Relaxed structures from a DFT study of an O vacancy near the interface of amorphous SiO2 on monolayer MoS2

They can include metastable forms and reference structures, such as a clean host or a free molecule. Learned potentials proposed many of the starting structures, and made any amorphous part.

A reaction's end (H9Mo16O85S32Si41, net moment 1 μB), relaxed in r2SCAN+rVV10:
183
Lattice="12.6898 0 0 0 10.9897 0 0 0 22.2049" pbc="T T T"
S 1.014 0.076 1.597
S 4.187 0.08 1.59
S 7.363 0.076 1.592
S 10.537 0.072 1.595
S 2.6 2.831 1.587
S 5.777 2.826 1.586
S 8.953 2.818 1.589
S 12.121 2.823 1.586
S 1.017 5.578 1.589
S 4.187 5.572 1.591
S 7.358 5.565 1.59
S 10.538 5.573 1.583
S 2.607 8.323 1.613
S 5.775 8.324 1.587
S 8.953 8.332 1.589
S 12.112 8.32 1.602
Mo 1.019 1.911 3.146
Mo 4.19 1.914 3.14
Mo 7.362 1.908 3.144
Mo 10.54 1.905 3.148
Mo 2.603 4.659 3.149
Mo 5.774 4.654 3.146
Mo 8.953 4.654 3.14
Mo 12.12 4.658 3.141
Mo 4.196 7.4 3.149
Mo 7.368 7.405 3.134
Mo 10.529 7.402 3.147
Mo 5.774 10.156 3.149
Mo 1.011 7.404 3.154
Mo 2.605 10.162 3.157
Mo 8.947 10.151 3.153
Mo 12.12 10.151 3.158
S 1.017 0.085 4.714
S 4.191 0.096 4.7
S 7.36 0.082 4.708
S 10.53 0.074 4.709
S 2.605 2.826 4.703
S 5.776 2.824 4.703
S 8.95 2.824 4.7
S 12.128 2.831 4.695
S 1.011 5.571 4.708
S 4.191 5.571 4.707
S 7.366 5.573 4.696
S 10.53 5.568 4.692
S 2.605 8.321 4.706
S 5.789 8.315 4.692
S 8.94 8.312 4.7
S 12.113 8.315 4.714
H 4.587 8.622 7.078
H 11.272 1.537 7.155
H 8.446 1.892 7.438
H 11.842 6.754 7.358
O 4.526 9.533 7.378
O 10.769 3.954 7.663
O 10.971 6.626 7.748
H 10.172 8.233 7.698
O 9.654 9.056 7.726
O 7.157 9.79 7.928
Si 10.544 2.397 8.098
O 8.984 1.975 8.229
Si 5.641 10.047 8.433
Si 10.753 5.259 8.623
O 5.345 0.625 8.667
Si 8.381 9.053 8.707
O 3.139 2.031 8.949
Si 1.566 2.371 9.044
O 7.943 7.557 9.145
O 9.285 5.334 9.28
O 0.756 0.981 9.415
O 5.535 3.092 9.445
Si 4.625 1.77 9.533
O 6.563 5.411 9.504
O 11.191 2.279 9.596
O 11.957 5.153 9.689
Si 7.977 6.119 9.834
O 5.539 9.25 9.833
O 8.671 9.831 10.09
O 1.234 3.444 10.248
O 4.003 5.044 10.239
Si 12.061 1.093 10.271
Si 5.509 4.469 10.281
O 11.141 10.748 10.304
O 1.623 6.036 10.391
Si 0.535 4.857 10.63
O 3.712 7.578 10.652
Si 3.11 6.142 11.007
Si 4.54 8.884 11.029
Si 9.665 10.691 10.989
O 9.076 1.211 11.128
O 4.522 1.455 11.117
O 3.475 10.079 11.263
O 8.061 6.055 11.454
O 12.489 1.442 11.801
O 5.832 4.335 11.869
O 10.526 5.958 11.979
Si 3.767 0.44 12.115
O 9.128 3.637 12.175
O 0.146 4.946 12.219
O 6.971 2.117 12.437
Si 8.592 2.118 12.372
Si 9.121 5.257 12.37
O 5.454 8.688 12.358
O 0.731 10.027 12.403
O 9.74 10.069 12.497
O 2.366 1.095 12.571
O 3.087 5.926 12.622
Si 0.825 0.628 12.744
O 12.524 7.561 12.698
Si 11.87 6.093 12.864
Si 6.044 3.279 13.065
O 4.747 0.013 13.337
Si 0.678 8.746 13.387
Si 5.791 9.77 13.526
O 7.307 10.296 13.47
O 2.198 8.206 13.645
O 9.07 1.3 13.712
O 4.649 2.754 13.708
Si 8.862 10.664 13.741
O 8.88 5.537 13.933
Si 2.758 6.72 13.994
O 0.388 0.86 14.278
O 6.853 3.919 14.326
O 11.423 5.946 14.421
O 0.024 9.276 14.789
O 1.58 5.999 14.871
O 4.127 6.808 14.873
O 5.577 9.046 14.944
Si 9.928 5.995 15.067
O 9.357 10.037 15.128
Si 4.059 2.848 15.218
O 2.803 3.829 15.208
O 9.35 7.432 15.522
Si 0.247 10.744 15.456
O 3.587 1.396 15.73
Si 4.815 7.925 15.817
Si 6.758 3.683 15.926
Si 1.782 4.814 15.962
O 5.181 3.452 16.235
Si 9.259 8.871 16.236
O 9.953 4.973 16.318
O 1.618 10.712 16.307
O 11.751 0.243 16.399
O 7.577 2.348 16.377
O 0.486 3.936 16.428
O 3.656 8.664 16.675
O 7.386 4.911 16.788
Si 2.644 0.814 16.904
O 5.912 7.353 16.886
O 7.869 9.093 17.07
O 10.549 8.915 17.195
O 2.415 5.439 17.325
O 9.583 1.081 17.52
Si 8.86 4.885 17.512
O 1.84 2.009 17.631
Si 11.148 0.824 17.773
Si 8.347 2.07 17.789
Si 0.582 3.03 17.797
Si 6.668 8.377 17.919
O 3.574 0.039 17.971
O 11.93 2.202 18.133
Si 3.844 9.436 18.09
O 8.946 3.49 18.323
O 9.166 6.114 18.49
O 5.442 9.321 18.48
H 6.775 0.753 18.728
O 12.673 8.499 18.723
Si 11.161 9.085 18.68
O 7.337 1.508 18.918
Si 2.087 5.223 18.916
O 11.276 10.693 18.95
O 0.957 4.044 19.003
O 2.737 8.817 19.09
O 7.397 7.792 19.239
H 3.96 4.111 19.43
O 1.508 6.562 19.578
Si 8.883 7.23 19.629
Si 1.323 8.165 19.59
O 10.093 8.324 19.65
O 3.434 4.854 19.733
O 8.86 6.614 21.117
O 0.994 8.732 21.065
H 8.102 6.096 21.401
H 1.69 8.69 21.731
